Relaxed structures: P-6m2 WC(10-10) on P63/mmc CaIn2P2(0001)

5 cells of WC(10-10) on 3 of CaIn2P2(0001), with [1-213] along [11-20]; the film is strained by +3.8% and −0.9% in the plane and −0.9% along its normal. The learned potential PET-MAD placed the film on the substrate, for up to three pairs of terminations. DFT then relaxed up to 6 Å on each side of the interface, with the rest of the substrate held and the rest of the film rigid, and the same atoms of each slab alone.

The interface (25 C, 9 Ca, 18 In, 18 P and 25 W atoms), relaxed in r2SCAN+rVV10:
95
Lattice="4.0356 0 0 -2.0178 10.4848 0 0 0 50.4" pbc="T T F"
In 2.017 1.164 7.109
In 0 4.659 7.109
In 2.017 8.154 7.109
P 0.001 2.332 8.365
P 2.019 5.827 8.365
P 0.001 9.322 8.365
Ca 0.002 0.003 10.093
Ca 2.019 3.498 10.093
Ca 0.002 6.993 10.093
P 2.018 1.165 11.91
P 0 4.66 11.91
P 2.018 8.155 11.91
In 0 2.33 13.087
In 2.018 5.825 13.087
In 0 9.32 13.087
In 0 2.33 15.867
In 2.018 5.825 15.867
In 0 9.32 15.867
P 2.018 1.165 17.044
P 0 4.66 17.044
P 2.018 8.155 17.044
Ca 0 0 18.832
Ca 2.018 3.495 18.832
Ca 0 6.99 18.832
P 0 2.33 20.621
P 2.018 5.825 20.621
P 0 9.32 20.621
In 2.018 1.165 21.798
In 0 4.66 21.798
In 2.018 8.155 21.798
In 2.018 1.165 24.578
In 0 4.66 24.578
In 2.018 8.155 24.578
P 0 2.33 25.754
P 2.018 5.825 25.754
P 0 9.32 25.754
Ca 2.039 3.509 27.534
Ca 2.005 10.472 27.537
Ca 0.039 7.003 27.572
P 1.964 1.169 29.3
P 0.065 4.676 29.338
P 2.111 8.177 29.376
In -0.077 2.34 30.458
In 2.155 5.799 30.607
In 0.096 9.363 30.578
C 3.436 2.299 32.648
C 1.382 0.175 32.706
C 1.406 4.387 32.698
C -0.67 6.463 32.68
C 1.34 8.591 32.735
W 3.413 0.193 33.38
W 1.406 2.3 33.357
W -0.629 4.387 33.39
W 1.363 6.479 33.375
W -0.646 8.581 33.379
C 0.373 1.237 35.045
C 2.396 3.332 35.049
C 0.371 5.435 35.058
C 2.384 7.535 35.056
C 0.368 9.631 35.068
W 2.39 1.242 35.882
W 0.376 3.335 35.877
W 2.39 5.436 35.882
W 0.368 7.534 35.887
W -1.649 9.632 35.888
C 1.382 0.191 37.555
C 3.4 2.288 37.555
C 1.382 4.385 37.555
C -0.636 6.482 37.555
C 1.382 8.579 37.555
W 3.397 0.194 38.385
W 1.38 2.291 38.385
W -0.638 4.388 38.385
W 1.38 6.485 38.385
W -0.638 8.582 38.385
C 0.369 1.24 40.043
C 2.387 3.337 40.043
C 0.369 5.434 40.043
C 2.387 7.531 40.043
C 0.369 9.628 40.043
W 2.388 1.244 40.892
W 0.37 3.341 40.892
W 2.388 5.438 40.892
W 0.37 7.535 40.892
W -1.648 9.632 40.892
C 1.378 0.195 42.592
C 3.396 2.292 42.592
C 1.378 4.389 42.592
C -0.64 6.486 42.592
C 1.378 8.583 42.592
W 3.397 0.197 43.294
W 1.379 2.294 43.294
W -0.638 4.391 43.294
W 1.379 6.488 43.294
W -0.638 8.585 43.294

The strained slab of P-6m2 WC(10-10) alone (25 C and 25 W atoms), relaxed in r2SCAN+rVV10:
50
Lattice="4.0356 0 0 -2.0178 10.4848 0 0 0 24" pbc="T T F"
C 1.416 0.198 6.741
C 3.433 2.295 6.741
C 1.416 4.392 6.741
C -0.602 6.489 6.741
C 1.416 8.586 6.741
W 3.433 0.198 7.33
W 1.415 2.295 7.33
W -0.602 4.392 7.33
W 1.415 6.489 7.33
W -0.602 8.586 7.33
C 0.407 1.246 9.029
C 2.425 3.343 9.029
C 0.407 5.44 9.029
C 2.425 7.537 9.029
C 0.407 9.634 9.029
W 2.425 1.246 9.851
W 0.407 3.343 9.851
W 2.425 5.44 9.851
W 0.407 7.537 9.851
W -1.611 9.634 9.851
C 1.417 0.196 11.518
C 3.435 2.293 11.518
C 1.417 4.39 11.518
C -0.601 6.487 11.518
C 1.417 8.584 11.518
W 3.432 0.199 12.349
W 1.414 2.296 12.349
W -0.603 4.393 12.349
W 1.414 6.49 12.349
W -0.603 8.587 12.349
C 0.404 1.245 14.006
C 2.422 3.342 14.006
C 0.404 5.439 14.006
C 2.422 7.536 14.006
C 0.404 9.633 14.006
W 2.423 1.25 14.856
W 0.405 3.346 14.856
W 2.423 5.444 14.856
W 0.405 7.54 14.856
W -1.613 9.637 14.856
C 1.413 0.2 16.556
C 3.431 2.297 16.556
C 1.413 4.394 16.556
C -0.605 6.491 16.556
C 1.413 8.588 16.556
W 3.432 0.202 17.258
W 1.414 2.299 17.258
W -0.604 4.396 17.258
W 1.414 6.493 17.258
W -0.604 8.59 17.258
